Relaxed structures from a DFT study of the aqueous oxidation of the Si-Si bond of SiHF-Si on an edge of a ten-atom cage cut from silicon and capped with H, as on a (100) face (a cluster model of silicon) by H2O2; 3 further explicit waters, multistep oxidation

They can include metastable forms and fragments. Learned potentials proposed many of the starting structures.

The reactants' complex (1 F, 23 H, 5 O and 10 Si atoms, singlet), relaxed in B3LYP-D4 in a continuum of water:
39
pbc="F F F"
F -2.351 -2.426 -1.831
Si -0.89 -1.79 -1.301
Si -0.901 0.302 -2.37
Si -3.149 0.985 -2.258
Si -3.825 1.129 -0.011
Si -2.502 2.749 1.056
Si -0.246 2.107 0.965
Si 0.366 1.955 -1.294
Si -0.031 0.062 2.091
Si -1.303 -1.588 1.007
Si -3.551 -0.908 1.13
O 1.433 -1.083 -0.588
O 2.305 -1.169 -1.731
O 4.269 0.402 -0.672
O 4.629 -1.259 1.544
O 2.527 -2.892 0.976
H 0.032 -2.842 -1.78
H -0.493 0.177 -3.8
H -3.314 2.328 -2.884
H -4.028 0.036 -2.996
H -5.259 1.54 0.052
H -2.681 4.069 0.386
H -2.932 2.899 2.475
H 0.591 3.141 1.641
H 0.039 3.261 -1.936
H 1.829 1.748 -1.448
H -0.584 0.227 3.466
H 1.396 -0.328 2.234
H -1.136 -2.902 1.695
H -3.95 -0.711 2.553
H -4.445 -1.949 0.552
H 1.803 -1.798 0.018
H 3.047 -0.57 -1.459
H 5.071 0.562 -1.197
H 3.898 1.285 -0.505
H 4.506 -0.744 2.357
H 4.537 -0.606 0.813
H 3.3 -2.351 1.283
H 1.99 -3.047 1.768

The products' complex (1 F, 23 H, 5 O and 10 Si atoms, singlet), relaxed in B3LYP-D4 in a continuum of water:
39
pbc="F F F"
F 0.623 0.689 3.256
Si 0.968 0.665 1.661
Si -0.475 2.177 0.604
Si -2.512 2.168 1.77
Si -3.6 0.106 1.51
Si -4.062 -0.185 -0.774
Si -2.051 -0.322 -1.98
Si -0.784 1.631 -1.66
Si -0.928 -2.262 -1.287
Si -0.399 -2.106 0.993
Si -2.312 -1.693 2.3
O 0.733 -0.875 1.156
O 2.744 -0.531 -2.49
O 3.581 1.825 -1.36
O 4.992 0.314 0.472
O 3.267 -1.779 -0.093
H 2.411 0.955 1.558
H 0.163 3.52 0.708
H -2.26 2.456 3.208
H -3.388 3.243 1.226
H -4.878 0.14 2.279
H -4.848 -1.432 -0.982
H -4.875 0.963 -1.263
H -2.352 -0.432 -3.437
H -1.515 2.764 -2.293
H 0.536 1.504 -2.332
H 0.316 -2.467 -2.078
H -1.82 -3.437 -1.491
H 0.271 -3.344 1.472
H -3.139 -2.93 2.221
H -1.925 -1.476 3.721
H 2.863 -1.069 -1.668
H 1.802 -0.605 -2.707
H 2.834 2.303 -0.968
H 3.179 1.047 -1.82
H 4.545 0.937 -0.154
H 5.888 0.201 0.119
H 2.474 -1.562 0.427
H 3.933 -1.101 0.177

An intermediate (1 F, 23 H, 5 O and 10 Si atoms, singlet), relaxed in B3LYP-D4 in a continuum of water:
39
pbc="F F F"
F -1.083 3.143 -0.708
Si -1.073 1.431 -1.099
Si -2.567 0.868 0.636
Si -2.215 2.349 2.422
Si 0.025 2.237 3.121
Si 0.442 0.055 3.884
Si 0.124 -1.47 2.127
Si -2.104 -1.301 1.407
Si 1.646 -0.951 0.415
Si 1.179 1.196 -0.404
Si 1.527 2.69 1.373
O -0.952 -0.427 -1.637
O -2.225 -0.869 -2.185
O 2.816 -0.225 -3.709
O 0.891 -3.822 -2.847
O 0.467 -1.324 -3.454
H -1.536 1.725 -2.482
H -4.006 0.944 0.239
H -2.558 3.746 2.036
H -3.076 1.996 3.588
H 0.256 3.197 4.241
H 1.837 -0.048 4.399
H -0.476 -0.273 5.012
H 0.383 -2.854 2.627
H -2.993 -1.664 2.549
H -2.36 -2.312 0.337
H 3.02 -0.993 0.997
H 1.595 -1.989 -0.649
H 2.154 1.54 -1.486
H 1.386 4.103 0.923
H 2.912 2.54 1.909
H -0.095 -0.887 -2.655
H -2.446 -1.619 -1.602
H 2.966 0.1 -4.612
H 2.905 0.561 -3.143
H 1.153 -3.867 -1.912
H 0.083 -4.358 -2.905
H 0.628 -2.297 -3.221
H 1.37 -0.87 -3.535
